Relaxed structures: P63mc Ru7B3(10-10) on Fm-3m ScS(100)

3 cells of Ru7B3(10-10) on 8 of ScS(100), with [1-210] along [011]; the film is strained by +4.4% and −1.2% in the plane and −1.2% along its normal. The learned potential PET-MAD placed the film on the substrate, for up to three pairs of terminations. DFT then relaxed up to 6 Å on each side of the interface, with the rest of the substrate held and the rest of the film rigid, and the same atoms of each slab alone.

The interface (36 B, 84 Ru, 40 S and 40 Sc atoms), relaxed in r2SCAN+rVV10:
200
Lattice="7.3609 0 0 0 14.7218 0 0 0 38.4" pbc="T T F"
S 1.84 1.835 6.82
S 5.52 1.835 6.82
S 1.84 5.516 6.82
S 5.52 5.516 6.82
S 1.84 9.196 6.82
S 5.52 9.196 6.82
S 1.84 12.876 6.82
S 5.52 12.876 6.82
Sc 0 3.675 7.125
Sc 3.68 3.675 7.125
Sc 0 7.355 7.125
Sc 3.68 7.355 7.125
Sc 0 11.036 7.125
Sc 3.68 11.036 7.125
Sc 0 14.716 7.125
Sc 3.68 14.716 7.125
Sc 1.841 1.836 9.505
Sc 5.522 1.836 9.505
Sc 1.841 5.517 9.505
Sc 5.522 5.517 9.505
Sc 1.841 9.197 9.505
Sc 5.522 9.197 9.505
Sc 1.841 12.878 9.505
Sc 5.522 12.878 9.505
S 3.679 3.676 9.587
S 7.36 3.676 9.587
S 3.679 7.356 9.587
S 7.36 7.356 9.587
S 3.679 11.037 9.587
S 7.36 11.037 9.587
S 3.679 14.717 9.587
S 7.36 14.717 9.587
Sc 0 0 12.131
Sc 3.68 0 12.131
S 1.84 1.84 12.131
S 5.521 1.84 12.131
Sc 0 3.681 12.131
Sc 3.68 3.681 12.131
S 1.84 5.521 12.131
S 5.521 5.521 12.131
Sc 0 7.361 12.131
Sc 3.68 7.361 12.131
S 1.84 9.201 12.131
S 5.521 9.201 12.131
Sc 0 11.041 12.131
Sc 3.68 11.041 12.131
S 1.84 12.882 12.131
S 5.521 12.882 12.131
S 0.001 0.001 14.742
Sc 1.851 1.84 14.733
Sc 5.513 1.841 14.733
S 0.002 3.682 14.742
S 0.001 7.348 14.671
Sc 1.808 9.191 14.685
Sc 5.555 9.192 14.686
S 0.001 11.062 14.736
Sc 1.838 12.886 14.74
Sc 5.525 12.885 14.741
S 3.682 3.691 14.759
Sc 1.83 5.536 14.76
Sc 5.534 5.535 14.76
S 3.682 7.369 14.756
S 3.682 11.037 14.784
S 3.682 14.713 14.798
S 1.71 9.144 17.143
S 5.658 9.144 17.143
S 1.784 1.863 17.275
S 5.584 1.862 17.276
S 1.805 5.584 17.275
S 5.564 5.583 17.273
S 1.781 12.89 17.35
S 5.584 12.888 17.354
Sc 3.682 10.854 17.542
Sc 3.685 7.479 17.565
Sc 3.685 3.885 17.897
Sc 0.003 11.021 17.93
Sc 3.682 14.632 17.897
Sc 0.005 0.115 18.233
Sc 0.006 3.74 18.187
Sc 0.011 7.905 19.027
Ru 2.223 1.917 19.622
Ru 5.157 1.92 19.624
Ru 2.265 6.256 19.604
Ru 5.113 6.255 19.603
Ru 5.129 11.837 19.56
Ru 2.236 11.852 19.558
B 1.628 4.127 19.956
B 5.75 4.13 19.957
B 1.873 9.838 20.019
B 5.509 9.828 20.022
Ru 3.688 8.758 20.144
B 1.689 14.601 20.168
B 5.689 14.608 20.173
Ru 3.69 14.108 20.462
Ru 3.689 4.148 20.558
Ru 0.006 10.626 20.637
Ru 0.01 5.353 20.658
Ru 0.011 0.897 20.887
B 3.689 6.902 21.045
B 3.685 12.052 21.089
B 3.689 2.099 21.17
Ru 1.369 8.189 21.482
Ru 6.01 8.191 21.482
Ru 1.348 13.149 21.679
Ru 6.032 13.145 21.673
Ru 1.401 3.243 21.807
Ru 5.979 3.243 21.805
Ru 2.315 10.662 22.073
Ru 5.061 10.662 22.074
Ru 2.246 5.773 22.221
Ru 5.134 5.772 22.219
Ru 2.311 0.827 22.259
Ru 5.071 0.827 22.258
B 0.009 9.53 22.537
B 0.01 4.763 22.64
B 0.008 14.48 22.71
Ru 3.689 8.225 22.893
Ru 3.69 13.086 23.011
Ru 3.691 3.33 23.061
Ru 0.011 11.462 23.518
Ru 0.01 1.668 23.63
Ru 0.011 6.702 23.581
B 2.081 11.945 23.844
B 5.302 11.944 23.84
B 2.092 2.243 23.93
B 5.293 2.244 23.925
B 2.12 7.142 23.857
B 5.263 7.142 23.851
Ru 1.365 9.098 24.271
Ru 6.015 9.096 24.273
Ru 1.374 13.931 24.333
Ru 6.006 13.929 24.332
Ru 1.343 4.216 24.351
Ru 6.035 4.219 24.352
Ru 3.692 5.796 24.549
Ru 3.691 10.682 24.541
Ru 3.693 0.879 24.568
Ru 3.691 3.339 25.651
Ru 3.691 8.246 25.651
Ru 3.691 13.153 25.651
Ru 1.361 1.72 25.882
Ru 6.014 1.739 25.885
Ru 1.361 6.627 25.882
Ru 6.014 6.646 25.885
Ru 1.361 11.535 25.882
Ru 6.014 11.553 25.885
B 2.113 4.667 26.313
B 5.278 4.657 26.32
B 2.113 9.575 26.313
B 5.278 9.564 26.32
B 2.113 14.482 26.313
B 5.278 14.471 26.32
Ru 0.011 4.229 26.633
Ru 0.011 9.136 26.633
Ru 0.011 14.044 26.633
Ru 3.694 0.928 27.269
Ru 3.694 5.835 27.269
Ru 3.694 10.743 27.269
B 0.014 2.169 27.461
B 0.014 7.077 27.461
B 0.014 11.984 27.461
Ru 2.323 3.313 27.976
Ru 5.06 3.311 27.979
Ru 2.323 8.22 27.976
Ru 5.06 8.218 27.979
Ru 2.323 13.127 27.976
Ru 5.06 13.125 27.979
Ru 1.383 0.896 28.627
Ru 5.998 0.897 28.625
Ru 1.383 5.803 28.627
Ru 5.998 5.804 28.625
Ru 1.383 10.711 28.627
Ru 5.998 10.712 28.625
B 3.691 4.633 29.074
B 3.691 9.541 29.074
B 3.691 14.448 29.074
Ru 0.013 3.294 29.186
Ru 0.013 8.201 29.186
Ru 0.013 13.109 29.186
Ru 3.691 1.781 29.839
Ru 3.691 6.688 29.839
Ru 3.691 11.595 29.839
B 1.639 2.029 30.47
B 5.741 2.029 30.471
Ru 2.237 4.079 30.514
Ru 5.147 4.081 30.515
B 1.639 6.936 30.47
B 5.741 6.936 30.471
Ru 2.237 8.986 30.514
Ru 5.147 8.989 30.515
B 1.639 11.844 30.47
B 5.741 11.844 30.471
Ru 2.237 13.893 30.514
Ru 5.147 13.896 30.515
Ru 0.011 0.465 30.893
Ru 0.011 5.372 30.893
Ru 0.011 10.28 30.893
Ru 0.007 2.831 31.626
Ru 0.007 7.739 31.626
Ru 0.007 12.646 31.626

The strained slab of P63mc Ru7B3(10-10) alone (36 B and 84 Ru atoms), relaxed in r2SCAN+rVV10:
120
Lattice="7.3609 0 0 0 14.7218 0 0 0 25.6" pbc="T T F"
Ru 2.357 1.647 6.847
Ru 5.026 1.647 6.847
Ru 2.357 6.554 6.847
Ru 5.026 6.555 6.847
Ru 2.357 11.461 6.847
Ru 5.026 11.461 6.847
B 1.605 4.681 7.201
B 5.778 4.682 7.2
B 1.605 9.589 7.201
B 5.778 9.589 7.2
B 1.605 14.496 7.201
B 5.778 14.497 7.201
Ru 3.691 4.27 7.465
Ru 3.691 9.176 7.465
Ru 3.691 14.084 7.465
Ru 0.011 0.867 8.08
Ru 0.011 5.774 8.08
Ru 0.011 10.682 8.08
B 3.692 2.219 8.281
B 3.691 7.126 8.281
B 3.692 12.034 8.281
Ru 1.401 3.278 8.746
Ru 5.982 3.278 8.745
Ru 1.401 8.185 8.746
Ru 5.982 8.185 8.745
Ru 1.401 13.092 8.746
Ru 5.982 13.092 8.744
Ru 2.308 0.846 9.371
Ru 5.075 0.845 9.37
Ru 2.308 5.753 9.371
Ru 5.075 5.753 9.37
Ru 2.308 10.66 9.371
Ru 5.075 10.66 9.37
B 0.011 4.601 9.781
B 0.011 9.508 9.781
B 0.011 14.415 9.781
Ru 3.691 3.38 10.078
Ru 3.691 8.287 10.078
Ru 3.691 13.194 10.078
Ru 0.012 1.764 10.651
Ru 0.012 6.671 10.651
Ru 0.012 11.578 10.651
B 2.133 2.23 11.028
B 5.253 2.231 11.023
B 2.133 7.137 11.028
B 5.253 7.138 11.023
B 2.133 12.044 11.028
B 5.253 12.045 11.023
Ru 1.354 4.164 11.437
Ru 6.028 4.165 11.438
Ru 1.354 9.072 11.437
Ru 6.028 9.073 11.438
Ru 1.354 13.979 11.437
Ru 6.028 13.98 11.438
Ru 3.694 0.866 11.676
Ru 3.694 5.773 11.676
Ru 3.694 10.68 11.676
Ru 3.693 3.327 12.767
Ru 3.693 8.235 12.767
Ru 3.693 13.142 12.767
Ru 1.363 1.709 12.998
Ru 6.016 1.727 13.001
Ru 1.363 6.616 12.998
Ru 6.016 6.635 13.001
Ru 1.363 11.523 12.998
Ru 6.016 11.542 13.001
B 5.28 4.645 13.436
B 2.115 4.656 13.43
B 2.115 9.563 13.43
B 5.28 9.553 13.436
B 2.115 14.47 13.43
B 5.28 14.46 13.436
Ru 0.013 4.218 13.749
Ru 0.013 9.125 13.749
Ru 0.013 14.032 13.749
Ru 3.696 0.917 14.385
Ru 3.696 5.824 14.385
Ru 3.696 10.731 14.385
B 0.015 2.158 14.577
B 0.015 7.065 14.577
B 0.015 11.973 14.577
Ru 2.324 3.301 15.092
Ru 5.062 3.299 15.095
Ru 2.324 8.208 15.092
Ru 5.062 8.207 15.095
Ru 2.324 13.116 15.092
Ru 5.062 13.114 15.095
Ru 1.384 0.885 15.743
Ru 5.999 0.885 15.741
Ru 1.384 5.792 15.743
Ru 5.999 5.793 15.741
Ru 1.384 10.699 15.743
Ru 5.999 10.7 15.741
B 3.693 4.622 16.19
B 3.693 9.529 16.19
B 3.693 14.437 16.19
Ru 0.015 3.283 16.303
Ru 0.015 8.19 16.303
Ru 0.015 13.097 16.303
Ru 3.692 1.769 16.955
Ru 3.692 6.677 16.955
Ru 3.692 11.584 16.955
B 1.641 2.018 17.586
B 5.743 2.018 17.588
Ru 2.239 4.067 17.631
Ru 5.149 4.07 17.632
B 1.641 6.925 17.586
B 5.743 6.925 17.588
Ru 2.239 8.975 17.631
Ru 5.149 8.977 17.632
B 1.641 11.832 17.586
B 5.743 11.832 17.588
Ru 2.239 13.882 17.631
Ru 5.149 13.884 17.632
Ru 0.013 0.454 18.009
Ru 0.013 5.361 18.009
Ru 0.013 10.268 18.009
Ru 0.009 2.82 18.742
Ru 0.009 7.727 18.742
Ru 0.009 12.634 18.742

The interface (36 B, 84 Ru, 40 S and 40 Sc atoms), relaxed in r2SCAN+rVV10:
200
Lattice="7.3609 0 0 0 14.7218 0 0 0 38.4" pbc="T T F"
S 1.84 1.835 7.237
S 5.52 1.835 7.237
S 1.84 5.516 7.237
S 5.52 5.516 7.237
S 1.84 9.196 7.237
S 5.52 9.196 7.237
S 1.84 12.876 7.237
S 5.52 12.876 7.237
Sc 0 3.675 7.543
Sc 3.68 3.675 7.543
Sc 0 7.355 7.543
Sc 3.68 7.355 7.543
Sc 0 11.036 7.543
Sc 3.68 11.036 7.543
Sc 0 14.716 7.543
Sc 3.68 14.716 7.543
Sc 1.841 1.836 9.922
Sc 5.522 1.836 9.922
Sc 1.841 5.517 9.922
Sc 5.522 5.517 9.922
Sc 1.841 9.197 9.922
Sc 5.522 9.197 9.922
Sc 1.841 12.878 9.922
Sc 5.522 12.878 9.922
S 3.679 3.676 10.005
S 7.36 3.676 10.005
S 3.679 7.356 10.005
S 7.36 7.356 10.005
S 3.679 11.037 10.005
S 7.36 11.037 10.005
S 3.679 14.717 10.005
S 7.36 14.717 10.005
Sc 0 0 12.548
Sc 3.68 0 12.548
S 1.84 1.84 12.548
S 5.521 1.84 12.548
Sc 0 3.681 12.548
Sc 3.68 3.681 12.548
S 1.84 5.521 12.548
S 5.521 5.521 12.548
Sc 0 7.361 12.548
Sc 3.68 7.361 12.548
S 1.84 9.201 12.548
S 5.521 9.201 12.548
Sc 0 11.041 12.548
Sc 3.68 11.041 12.548
S 1.84 12.882 12.548
S 5.521 12.882 12.548
Sc 1.846 9.172 15.055
Sc 5.553 9.191 15.099
S 0.028 11.037 15.145
S 3.707 11.022 15.116
Sc 1.881 12.869 15.1
Sc 5.552 12.889 15.057
Sc 1.868 1.83 15.197
Sc 5.532 1.813 15.172
S 0.016 3.654 15.218
Sc 1.828 5.521 15.209
Sc 5.548 5.5 15.176
S 3.703 7.338 15.159
S 0.008 7.35 15.163
S 0.034 14.715 15.196
S 3.694 14.711 15.178
S 3.69 3.685 15.263
S 1.899 9.204 17.507
S 5.543 12.816 17.511
S 5.673 5.57 17.746
S 5.624 9.233 17.698
S 1.87 12.806 17.683
S 1.852 1.732 17.798
S 5.472 1.742 17.78
Sc 3.754 10.992 17.767
S 1.824 5.594 17.924
Sc 3.81 7.441 17.862
Sc 0.05 11.05 18.046
Sc 7.267 14.602 18.071
Sc 3.743 3.816 18.157
Sc 3.605 14.524 18.336
Sc 7.358 3.511 18.442
Sc 0.139 7.551 18.521
Ru 2.838 12.047 19.9
Ru 2.911 2.127 19.964
Ru 2.783 6.837 20.047
Ru 5.214 10.002 20.001
Ru 5.204 5.444 20.122
Ru 5.289 0.648 20.18
Ru 0.675 0.712 20.325
Ru 0.641 5.388 20.283
B 4.511 8.098 20.394
Ru 0.601 10.36 20.356
B 4.537 13.33 20.385
B 4.575 3.391 20.469
B 1.289 13.335 20.479
B 1.315 3.341 20.58
B 1.326 8.33 20.559
Ru 6.653 7.921 21.04
Ru 6.649 13.017 20.982
Ru 6.624 3.131 21.076
Ru 2.946 4.508 21.32
Ru 2.933 9.433 21.291
Ru 2.943 14.43 21.276
B 6.418 10.937 21.589
B 6.575 5.888 21.724
B 6.613 1.086 21.791
Ru 4.32 11.979 22.086
Ru 4.304 7.062 22.234
Ru 4.325 2.185 22.258
Ru 1.564 12.019 22.282
Ru 1.593 2.23 22.38
Ru 1.572 7.172 22.381
Ru 5.212 4.63 22.816
Ru 5.243 9.553 22.762
Ru 0.655 14.441 22.824
Ru 5.233 14.426 22.764
Ru 0.653 4.673 22.864
Ru 0.585 9.56 22.882
B 2.996 8.562 23.212
B 2.995 13.398 23.192
B 2.974 3.664 23.25
Ru 6.602 12.058 23.532
Ru 6.603 7.132 23.603
Ru 6.628 2.253 23.652
Ru 2.946 10.477 24.141
Ru 2.952 0.571 24.169
Ru 2.929 5.544 24.202
B 0.868 1.134 24.481
B 5.024 1.105 24.453
B 5.012 6.023 24.476
B 0.845 6.083 24.506
B 5.033 10.914 24.45
B 0.833 10.981 24.476
Ru 1.599 3.119 24.935
Ru 4.291 3.063 24.917
Ru 4.289 7.987 24.904
Ru 1.606 8.072 24.916
Ru 1.61 12.918 24.91
Ru 4.298 12.874 24.896
Ru 6.618 4.717 25.153
Ru 6.618 9.624 25.153
Ru 6.618 14.532 25.153
Ru 6.622 2.261 26.251
Ru 6.622 7.168 26.251
Ru 6.622 12.076 26.251
Ru 4.291 0.642 26.481
Ru 1.584 0.661 26.485
Ru 4.291 5.55 26.481
Ru 1.584 5.568 26.485
Ru 1.584 10.476 26.485
Ru 4.291 10.457 26.481
B 0.858 3.579 26.926
B 5.022 3.572 26.925
B 0.858 8.487 26.926
B 5.022 8.48 26.925
B 0.858 13.394 26.926
B 5.022 13.387 26.925
Ru 2.938 3.051 27.207
Ru 2.938 7.959 27.207
Ru 2.938 12.866 27.207
Ru 6.619 4.731 27.812
Ru 6.619 9.639 27.812
Ru 6.619 14.546 27.812
B 2.943 1.175 28.173
B 2.943 6.082 28.173
B 2.943 10.989 28.173
Ru 0.665 2.176 28.569
Ru 5.212 2.17 28.57
Ru 0.665 7.083 28.569
Ru 5.212 7.077 28.57
Ru 0.665 11.991 28.569
Ru 5.212 11.985 28.57
Ru 1.561 4.649 29.104
Ru 4.314 4.641 29.106
Ru 4.314 9.548 29.106
Ru 1.561 9.556 29.104
Ru 1.561 14.463 29.104
Ru 4.314 14.456 29.106
B 6.616 3.548 29.61
B 6.616 8.456 29.61
B 6.616 13.363 29.61
Ru 2.939 2.039 30.154
Ru 2.939 6.947 30.154
Ru 2.939 11.854 30.154
Ru 6.619 0.693 30.394
Ru 6.619 5.6 30.394
Ru 6.619 10.507 30.394
B 1.267 0.936 30.97
B 4.612 0.929 30.975
Ru 0.646 3.031 31.029
Ru 5.229 3.028 31.031
B 1.267 5.843 30.97
B 4.612 5.837 30.975
Ru 0.646 7.939 31.029
Ru 5.229 7.935 31.031
B 4.612 10.744 30.975
B 1.267 10.751 30.97
Ru 0.646 12.846 31.029
Ru 5.229 12.843 31.031
Ru 2.937 4.456 31.242
Ru 2.937 9.363 31.242
Ru 2.937 14.27 31.242

The strained slab of P63mc Ru7B3(10-10) alone (36 B and 84 Ru atoms), relaxed in r2SCAN+rVV10:
120
Lattice="7.3609 0 0 0 14.7218 0 0 0 25.6" pbc="T T F"
Ru 2.981 1.721 7.233
Ru 2.981 6.628 7.233
Ru 2.981 11.535 7.233
Ru 0.627 0.507 7.474
Ru 5.335 0.506 7.474
B 1.342 3.179 7.464
B 4.62 3.179 7.465
Ru 0.627 5.415 7.474
Ru 5.335 5.414 7.474
B 1.342 8.086 7.464
B 4.62 8.086 7.465
Ru 0.627 10.322 7.474
Ru 5.335 10.321 7.474
B 1.342 12.993 7.464
B 4.62 12.993 7.465
Ru 6.661 3.108 8.036
Ru 6.661 8.016 8.036
Ru 6.661 12.923 8.036
Ru 2.981 4.264 8.202
Ru 2.981 9.171 8.202
Ru 2.981 14.078 8.202
B 6.661 1.041 8.93
B 6.661 5.948 8.93
B 6.661 10.856 8.93
Ru 1.605 2.105 9.395
Ru 4.357 2.106 9.395
Ru 1.605 7.013 9.395
Ru 4.357 7.013 9.395
Ru 1.605 11.92 9.395
Ru 4.357 11.92 9.395
Ru 0.733 4.564 9.944
Ru 5.23 4.563 9.945
Ru 0.733 9.471 9.944
Ru 5.23 9.471 9.945
Ru 0.733 14.378 9.944
Ru 5.23 14.378 9.945
B 2.981 3.64 10.262
B 2.981 8.548 10.262
B 2.981 13.455 10.262
Ru 6.662 2.218 10.696
Ru 6.662 7.125 10.696
Ru 6.662 12.032 10.696
Ru 2.981 0.596 11.296
Ru 2.981 5.504 11.296
Ru 2.981 10.411 11.296
B 0.888 1.084 11.577
B 5.076 1.084 11.578
B 0.888 5.992 11.577
B 5.076 5.991 11.578
B 0.888 10.899 11.577
B 5.076 10.899 11.578
Ru 1.65 3.055 12.017
Ru 4.312 3.053 12.015
Ru 1.65 7.963 12.017
Ru 4.312 7.96 12.015
Ru 1.65 12.87 12.017
Ru 4.312 12.868 12.015
Ru 6.661 4.656 12.254
Ru 6.661 9.563 12.254
Ru 6.661 14.471 12.254
Ru 6.665 2.2 13.352
Ru 6.665 7.107 13.352
Ru 6.665 12.015 13.352
Ru 1.627 0.6 13.586
Ru 4.335 0.581 13.582
Ru 1.627 5.507 13.586
Ru 4.335 5.489 13.582
Ru 1.627 10.415 13.586
Ru 4.335 10.396 13.582
B 0.901 3.518 14.027
B 5.066 3.511 14.026
B 0.901 8.426 14.027
B 5.066 8.419 14.026
B 0.901 13.333 14.027
B 5.066 13.326 14.026
Ru 2.982 2.99 14.308
Ru 2.982 7.898 14.308
Ru 2.982 12.805 14.308
Ru 6.663 4.67 14.913
Ru 6.663 9.578 14.913
Ru 6.663 14.485 14.913
B 2.986 1.114 15.274
B 2.986 6.021 15.274
B 2.986 10.928 15.274
Ru 0.709 2.115 15.67
Ru 5.255 2.109 15.671
Ru 0.709 7.022 15.67
Ru 5.255 7.016 15.671
Ru 0.709 11.93 15.67
Ru 5.255 11.924 15.671
Ru 1.605 4.588 16.205
Ru 4.357 4.58 16.207
Ru 1.605 9.495 16.205
Ru 4.357 9.487 16.207
Ru 1.605 14.402 16.205
Ru 4.357 14.395 16.207
B 6.659 3.487 16.711
B 6.659 8.395 16.711
B 6.659 13.302 16.711
Ru 2.982 1.978 17.255
Ru 2.982 6.886 17.255
Ru 2.982 11.793 17.255
Ru 6.662 0.632 17.495
Ru 6.662 5.539 17.495
Ru 6.662 10.446 17.495
B 1.311 0.875 18.071
B 4.656 0.868 18.076
Ru 0.689 2.97 18.13
Ru 5.273 2.967 18.132
B 1.311 5.782 18.071
B 4.656 5.776 18.076
Ru 0.689 7.878 18.13
Ru 5.273 7.874 18.132
B 1.311 10.69 18.071
B 4.656 10.683 18.076
Ru 0.689 12.785 18.13
Ru 5.273 12.782 18.132
Ru 2.981 4.395 18.343
Ru 2.981 9.302 18.343
Ru 2.981 14.209 18.343

The interface (36 B, 84 Ru, 40 S and 40 Sc atoms), relaxed in r2SCAN+rVV10:
200
Lattice="7.3609 0 0 0 14.7218 0 0 0 38.4" pbc="T T F"
S 1.84 1.835 7.043
S 5.52 1.835 7.043
S 1.84 5.516 7.043
S 5.52 5.516 7.043
S 1.84 9.196 7.043
S 5.52 9.196 7.043
S 1.84 12.876 7.043
S 5.52 12.876 7.043
Sc 0 3.675 7.348
Sc 3.68 3.675 7.348
Sc 0 7.355 7.348
Sc 3.68 7.355 7.348
Sc 0 11.036 7.348
Sc 3.68 11.036 7.348
Sc 0 14.716 7.348
Sc 3.68 14.716 7.348
Sc 1.841 1.836 9.727
Sc 5.522 1.836 9.727
Sc 1.841 5.517 9.727
Sc 5.522 5.517 9.727
Sc 1.841 9.197 9.727
Sc 5.522 9.197 9.727
Sc 1.841 12.878 9.727
Sc 5.522 12.878 9.727
S 3.679 3.676 9.81
S 7.36 3.676 9.81
S 3.679 7.356 9.81
S 7.36 7.356 9.81
S 3.679 11.037 9.81
S 7.36 11.037 9.81
S 3.679 14.717 9.81
S 7.36 14.717 9.81
Sc 0 0 12.354
Sc 3.68 0 12.354
S 1.84 1.84 12.354
S 5.521 1.84 12.354
Sc 0 3.681 12.354
Sc 3.68 3.681 12.354
S 1.84 5.521 12.354
S 5.521 5.521 12.354
Sc 0 7.361 12.354
Sc 3.68 7.361 12.354
S 1.84 9.201 12.354
S 5.521 9.201 12.354
Sc 0 11.041 12.354
Sc 3.68 11.041 12.354
S 1.84 12.882 12.354
S 5.521 12.882 12.354
Sc 5.51 1.829 14.938
S 3.672 3.674 14.926
Sc 5.51 5.519 14.892
Sc 1.858 9.207 14.902
S 0.012 11.044 14.907
S 3.687 11.038 14.943
Sc 1.87 12.87 14.938
S 3.677 14.719 14.939
S 0.013 3.672 14.989
Sc 1.854 5.516 14.96
S 3.684 7.368 14.994
S 7.356 7.363 14.99
Sc 5.52 9.226 15.011
Sc 5.518 12.87 14.993
S 0.018 14.717 15.035
Sc 1.853 1.839 15.054
S 5.389 1.873 17.373
S 5.396 5.431 17.37
Sc 0.121 11.043 17.42
S 1.845 5.463 17.5
S 1.822 9.12 17.451
S 5.525 12.809 17.527
S 1.919 12.871 17.537
Sc 7.32 7.345 17.707
S 5.472 9.333 17.657
S 1.854 1.855 17.771
Sc 7.356 14.652 17.933
Sc 3.68 7.318 18.04
Sc 7.222 3.66 18.077
Sc 3.663 3.769 18.61
Sc 3.634 14.606 18.727
Sc 3.107 10.853 18.803
Ru 5.777 11.197 19.334
Ru 6 6.124 19.52
Ru 5.922 1.31 19.556
Ru 6.074 8.697 20.278
Ru 1.043 2.253 20.377
Ru 6.098 13.524 20.45
Ru 6.077 3.719 20.491
Ru 0.889 7.292 20.629
Ru 3.798 7.257 20.627
Ru 0.935 12.111 20.576
B 0.291 10.131 20.657
B 0.292 0.339 20.759
Ru 3.814 2.441 20.811
B 4.421 5.207 20.84
B 0.283 5.302 20.809
Ru 3.817 12.338 20.77
B 4.439 10.187 20.888
B 4.524 0.358 20.957
Ru 2.436 0.021 21.375
Ru 2.373 4.891 21.37
Ru 2.373 9.832 21.411
Ru 6.042 11.288 21.88
Ru 6.093 1.558 22.032
Ru 6.015 6.527 21.994
B 2.205 2.89 22.106
B 2.344 7.783 22.132
B 2.265 12.691 22.14
Ru 0.04 8.885 22.592
Ru 4.686 8.905 22.633
Ru 0.096 13.845 22.634
Ru 0.07 4.022 22.658
Ru 4.697 4.033 22.741
Ru 4.737 13.872 22.748
Ru 1.031 1.548 23.245
Ru 0.983 11.337 23.214
Ru 3.728 1.532 23.326
Ru 3.703 6.448 23.275
Ru 1 6.46 23.253
Ru 3.755 11.374 23.284
B 6.065 10.277 23.725
B 6.111 0.446 23.788
B 6.107 5.365 23.75
Ru 2.377 4.081 23.957
Ru 2.372 8.977 23.976
Ru 2.401 13.9 23.987
Ru 6.061 2.491 24.641
Ru 6.053 7.397 24.625
Ru 6.069 12.266 24.611
B 0.815 2.935 24.922
B 3.938 2.964 24.938
B 0.806 7.84 24.918
B 3.942 7.855 24.927
B 0.81 12.741 24.896
B 3.952 12.752 24.928
Ru 0.053 4.866 25.356
Ru 4.709 4.888 25.351
Ru 0.053 9.773 25.356
Ru 4.709 9.796 25.351
Ru 0.053 14.681 25.356
Ru 4.709 14.703 25.351
Ru 2.382 1.584 25.584
Ru 2.382 6.491 25.584
Ru 2.382 11.399 25.584
Ru 2.386 4.035 26.682
Ru 2.386 8.942 26.682
Ru 2.386 13.85 26.682
Ru 0.062 2.434 26.917
Ru 4.703 2.434 26.914
Ru 0.062 7.341 26.917
Ru 4.703 7.341 26.914
Ru 0.062 12.248 26.917
Ru 4.703 12.249 26.914
B 0.801 0.466 27.326
B 3.966 0.466 27.328
B 0.801 5.373 27.326
B 3.966 5.373 27.328
B 0.801 10.28 27.326
B 3.966 10.281 27.328
Ru 6.063 4.886 27.685
Ru 6.063 9.793 27.685
Ru 6.063 14.7 27.685
Ru 2.383 1.624 28.226
Ru 2.383 6.531 28.226
Ru 2.383 11.438 28.226
B 6.062 2.883 28.553
B 6.062 7.79 28.553
B 6.062 12.697 28.553
Ru 0.994 4.012 29.005
Ru 3.773 4.01 29.003
Ru 0.994 8.919 29.005
Ru 3.773 8.917 29.003
Ru 0.994 13.826 29.005
Ru 3.773 13.825 29.003
Ru 0.074 1.525 29.607
Ru 4.689 1.524 29.609
Ru 0.074 6.433 29.607
Ru 4.689 6.432 29.609
Ru 0.074 11.34 29.607
Ru 4.689 11.339 29.609
B 2.382 0.494 30.036
B 2.382 5.402 30.036
B 2.382 10.309 30.036
Ru 6.061 3.982 30.335
Ru 6.061 8.889 30.335
Ru 6.061 13.796 30.335
Ru 2.383 2.514 30.866
Ru 2.383 7.421 30.866
Ru 2.383 12.328 30.866
B 0.353 2.948 31.137
B 4.415 2.945 31.141
B 0.353 7.855 31.137
B 4.415 7.852 31.141
B 0.353 12.762 31.137
B 4.415 12.76 31.141
Ru 1.057 4.849 31.491
Ru 3.706 4.845 31.49
Ru 1.057 9.756 31.491
Ru 3.706 9.753 31.49
Ru 1.057 14.663 31.491
Ru 3.706 14.66 31.49
